Relaxed point defects in Lu3Al5O12 (Ia-3d)

Each is one defect in a periodic cell, named by the atoms that it adds and removes. Nearby atoms may have rearranged, and its site needn't be the most stable one. Unless it was free, the lattice is the bulk crystal's, which may come from another functional.

F in place of one O atom (Al20FLu12O47, charge -1), relaxed in HSE06:
80
Lattice="5.9488 5.9488 -5.9488 5.9488 5.9488 5.9488 5.9488 -5.9488 -5.9488" pbc="T T T"
O 11.534 0.6 -10.135
Al 10.417 -0.019 -8.924
O 13.092 2.347 -8.553
O 9.293 1.182 -8.305
Al 11.903 2.935 -7.395
O 8.308 3.29 -7.164
O 7.735 -0.332 -6.555
O 6.562 -4.174 -6.294
O 12.51 4.184 -6.31
O 11.317 1.773 -6.182
Al 8.909 -1.495 -5.956
Al 8.894 4.462 -5.998
Lu 8.943 1.482 -5.929
Lu 14.877 4.454 -5.949
O 6.561 1.777 -5.6
O 7.715 5.588 -5.358
O 13.679 6.299 -5.355
O 10.116 -0.383 -5.317
O 8.293 -2.629 -4.762
O 9.492 3.363 -4.776
O 14.212 2.618 -4.745
Lu 5.945 -2.983 -4.471
Al 5.926 2.972 -4.484
Lu 11.813 3.126 -4.415
O 6.315 -0.626 -4.178
O 11.522 5.367 -4.181
O 8.583 1.196 -3.608
O 15.239 4.744 -3.615
O 9.266 7.155 -3.614
O 4.737 2.359 -3.36
O 7.111 3.601 -3.352
O 13.098 8.288 -3.349
Lu 10.458 -0.061 -3.014
Lu 4.451 -0.032 -2.977
Al 7.451 -0.002 -2.99
Al 8.853 3.022 -2.983
Lu 7.413 5.975 -2.96
Al 10.384 5.965 -2.969
Lu 13.393 5.953 -2.965
Al 8.917 8.907 -2.982
Al 14.885 8.899 -2.989
F 12.33 1.467 -2.947
O 4.765 -2.415 -2.596
O 10.532 2.635 -2.578
O 13.109 3.72 -2.59
O 8.583 -1.206 -2.376
O 2.693 1.135 -2.386
O 9.204 4.819 -2.354
O 6.312 0.61 -1.793
O 5.585 5.341 -1.755
O 11.537 6.558 -1.783
Al 11.9 2.942 -1.531
Lu 5.932 2.953 -1.513
Lu 11.914 8.927 -1.503
O 8.255 2.606 -1.215
O 3.575 3.328 -1.211
O 9.522 8.556 -1.189
O 10.133 0.355 -0.664
O 4.178 -0.379 -0.627
O 7.73 6.297 -0.644
O 11.304 4.163 -0.353
Al 5.947 0.011 -0.023
Lu 2.957 1.469 -0.046
Al 8.924 1.48 -0.045
Lu 8.933 4.448 -0.014
Al 11.896 5.939 -0.005
Al 8.899 7.426 0.018
Al 6.016 5.879 0.11
O 5.31 1.761 0.341
O 6.593 4.072 0.274
O 11.261 10.118 0.339
O 10.12 6.303 0.607
O 9.553 2.585 1.17
Al 5.954 2.961 1.468
O 8.631 4.696 2.345
O 4.739 3.55 2.603
Al 7.373 5.924 2.783
Al 8.905 8.902 2.966
O 6.334 5.237 4.153
Al 5.959 5.936 5.91

F in place of one O atom (Al20FLu12O47, charge -2, atomic moments summing to 0.6 μB), loosely relaxed in HSE06:
80
Lattice="5.9488 5.9488 -5.9488 5.9488 5.9488 5.9488 5.9488 -5.9488 -5.9488" pbc="T T T"
O 11.534 0.603 -10.129
Al 10.413 -0.022 -8.927
Al 8.933 2.945 -8.933
O 13.11 2.367 -8.583
O 9.287 1.179 -8.335
Al 11.919 2.964 -7.436
O 8.331 3.279 -7.155
O 7.743 -0.323 -6.554
O 6.571 -4.166 -6.265
O 11.318 1.752 -6.333
O 12.51 4.167 -6.307
Al 8.897 -1.51 -5.981
Al 5.961 0.006 -5.957
Al 8.886 4.463 -5.994
Lu 14.873 4.454 -5.968
Al 11.89 5.933 -5.952
Lu 9.034 1.472 -5.856
O 6.544 1.784 -5.605
O 10.132 -0.451 -5.359
O 13.677 6.296 -5.355
O 7.71 5.59 -5.35
O 8.296 -2.631 -4.773
O 9.482 3.399 -4.751
O 14.225 2.605 -4.747
Lu 5.95 -2.974 -4.481
Al 5.929 2.973 -4.482
Lu 11.763 2.958 -4.424
O 6.313 -0.619 -4.177
O 11.514 5.349 -4.181
O 8.514 1.224 -3.59
O 15.242 4.734 -3.618
O 9.269 7.154 -3.618
O 4.744 2.355 -3.357
O 13.099 8.291 -3.354
O 7.106 3.616 -3.347
Lu 10.486 0.073 -3.088
Lu 4.447 -0.035 -2.982
Al 7.44 -0.006 -2.975
Al 8.846 3.026 -2.975
Lu 13.386 5.933 -2.968
Lu 7.411 5.987 -2.96
Al 10.386 5.954 -2.978
F 12.344 1.473 -2.807
O 4.768 -2.39 -2.623
O 13.114 3.712 -2.587
O 10.507 2.635 -2.5
O 8.583 -1.194 -2.381
O 2.708 1.131 -2.386
O 9.196 4.827 -2.341
O 6.294 0.592 -1.78
O 5.587 5.317 -1.771
O 11.534 6.553 -1.788
Al 11.911 2.947 -1.518
Lu 5.927 2.958 -1.506
Lu 11.919 8.947 -1.511
O 8.227 2.607 -1.202
O 3.57 3.307 -1.224
O 9.522 8.555 -1.196
O 4.173 -0.383 -0.626
O 10.134 0.364 -0.645
O 7.728 6.3 -0.649
O 11.319 4.177 -0.345
Lu 2.96 1.461 -0.039
Al 8.92 1.482 -0.041
Lu 8.926 4.452 -0.01
Al 8.902 7.425 0.011
Al 6 5.902 0.106
O 5.313 1.759 0.342
O 6.596 4.086 0.281
O 11.259 10.122 0.347
O 10.119 6.299 0.603
O 9.551 2.596 1.164
Al 5.952 2.966 1.467
O 8.619 4.699 2.346
O 4.745 3.54 2.598
Al 7.373 5.931 2.807
Al 2.988 2.981 2.955
Al 8.9 8.898 2.956
O 6.358 5.23 4.171
Al 5.953 5.938 5.909

F in place of one O atom (Al20FLu12O47, atomic moments summing to 0.6 μB), relaxed in HSE06:
80
Lattice="5.9488 5.9488 -5.9488 5.9488 5.9488 5.9488 5.9488 -5.9488 -5.9488" pbc="T T T"
O 11.548 0.644 -10.132
Al 10.403 0.003 -8.969
Al 8.924 2.969 -8.907
O 13.088 2.318 -8.575
O 9.299 1.199 -8.3
Al 11.909 2.956 -7.435
O 8.323 3.344 -7.146
O 7.741 -0.349 -6.553
O 6.591 -4.168 -6.311
O 12.491 4.193 -6.337
O 11.345 1.759 -6.248
Al 8.933 4.473 -5.955
Lu 14.949 4.454 -6.027
Al 5.953 -5.932 -5.933
Al 8.942 -1.48 -5.944
Lu 8.911 1.496 -5.928
O 6.562 1.778 -5.593
O 10.168 -0.352 -5.344
O 7.735 5.602 -5.33
O 13.674 6.311 -5.344
O 8.298 -2.61 -4.756
O 9.552 3.348 -4.752
O 14.214 2.593 -4.749
Lu 5.948 -2.97 -4.468
Al 5.967 2.97 -4.457
Lu 11.89 3.122 -4.471
O 6.284 -0.614 -4.193
O 11.538 5.35 -4.188
F 12.352 0.548 -4.113
O 8.572 1.181 -3.592
O 15.222 4.756 -3.606
O 9.279 7.135 -3.618
O 4.75 2.361 -3.338
O 7.172 3.573 -3.328
O 13.093 8.324 -3.332
Lu 4.483 0.01 -2.993
Al 7.414 0.005 -3.003
Al 8.947 2.949 -2.978
Al 14.871 3.001 -2.993
Lu 7.449 5.928 -3.017
Al 10.412 5.956 -2.973
Lu 13.392 5.98 -2.98
Al 8.905 8.901 -2.985
Lu 10.351 -0.129 -2.835
O 10.743 2.326 -2.656
O 4.759 -2.369 -2.613
O 13.093 3.615 -2.62
O 8.479 -1.23 -2.377
O 2.632 1.222 -2.36
O 9.293 4.744 -2.364
O 6.302 0.638 -1.799
O 5.589 5.312 -1.842
O 11.545 6.554 -1.783
Lu 5.956 2.956 -1.504
Al 11.904 2.966 -1.495
Lu 11.8 8.984 -1.481
O 8.319 2.619 -1.203
O 3.601 3.341 -1.204
O 9.506 8.492 -1.224
O 4.172 -0.339 -0.634
O 10.142 0.421 -0.594
O 7.693 6.274 -0.595
O 11.277 4.166 -0.368
Al 5.909 5.897 -0.142
Al 5.965 0.012 -0.026
Lu 2.988 1.505 0.003
Al 8.915 1.502 0.018
Lu 8.942 4.455 -0.017
Al 11.898 5.959 -0.02
Al 8.892 7.418 0.005
O 5.344 1.774 0.335
O 6.551 4.188 0.348
O 11.306 10.151 0.418
O 10.11 6.3 0.609
O 9.533 2.633 1.212
Al 5.953 2.966 1.472
O 8.584 4.753 2.356
O 4.72 3.569 2.555
Al 7.527 5.903 3.088
O 6.341 5.352 4.189

F in place of one O atom (Al20FLu12O47, charge -3), relaxed in HSE06:
80
Lattice="5.9488 5.9488 -5.9488 5.9488 5.9488 5.9488 5.9488 -5.9488 -5.9488" pbc="T T T"
O 11.54 0.606 -10.128
Al 10.416 -0.024 -8.931
Al 8.937 2.939 -8.928
O 13.119 2.375 -8.6
O 9.287 1.176 -8.369
Al 11.931 2.989 -7.462
O 8.349 3.28 -7.155
O 7.744 -0.326 -6.553
O 11.324 1.75 -6.427
O 6.575 -4.165 -6.259
O 12.51 4.173 -6.317
Al 8.886 -1.522 -5.997
Al 5.971 0.01 -5.959
Al 8.883 4.461 -5.992
Lu 14.87 4.46 -5.98
Al 11.888 5.93 -5.944
Lu 9.113 1.46 -5.8
O 6.52 1.784 -5.603
O 10.141 -0.519 -5.366
O 13.677 6.301 -5.357
O 7.711 5.594 -5.343
O 8.294 -2.637 -4.781
O 14.242 2.597 -4.75
O 9.484 3.433 -4.731
Lu 5.952 -2.969 -4.488
Al 5.93 2.972 -4.479
Lu 11.739 2.882 -4.437
O 6.315 -0.617 -4.178
O 11.509 5.38 -4.183
O 8.477 1.24 -3.586
O 15.244 4.729 -3.619
O 9.261 7.152 -3.618
O 4.746 2.352 -3.354
O 13.102 8.3 -3.358
O 7.104 3.624 -3.347
Lu 10.484 0.116 -3.113
Lu 4.452 -0.034 -2.983
Al 7.435 -0.004 -2.968
Al 8.847 3.023 -2.976
Lu 13.384 5.926 -2.967
Al 10.383 5.956 -2.978
Lu 7.403 5.988 -2.949
F 12.343 1.467 -2.769
O 4.773 -2.371 -2.642
O 13.121 3.705 -2.577
O 10.489 2.626 -2.464
O 8.562 -1.202 -2.382
O 2.709 1.125 -2.394
O 9.193 4.832 -2.332
O 6.286 0.591 -1.775
O 5.584 5.302 -1.778
O 11.531 6.551 -1.786
Al 11.912 2.942 -1.523
Lu 5.922 2.972 -1.503
Lu 11.929 8.951 -1.505
O 8.21 2.61 -1.196
O 3.561 3.291 -1.234
O 9.519 8.552 -1.198
O 4.167 -0.379 -0.624
O 10.136 0.369 -0.621
O 7.723 6.305 -0.641
O 11.33 4.179 -0.346
Lu 2.961 1.46 -0.035
Al 8.92 1.487 -0.044
Lu 8.918 4.448 -0.013
Al 8.909 7.422 0.008
Al 5.975 5.935 0.137
O 5.314 1.772 0.337
O 6.604 4.1 0.286
O 11.257 10.123 0.354
O 10.116 6.29 0.602
O 9.554 2.603 1.158
Al 5.952 2.979 1.468
O 8.625 4.695 2.343
O 4.745 3.517 2.606
Al 7.369 5.917 2.818
Al 8.896 8.896 2.95
Al 2.992 2.989 2.95
O 6.387 5.224 4.196
Al 5.951 5.936 5.911
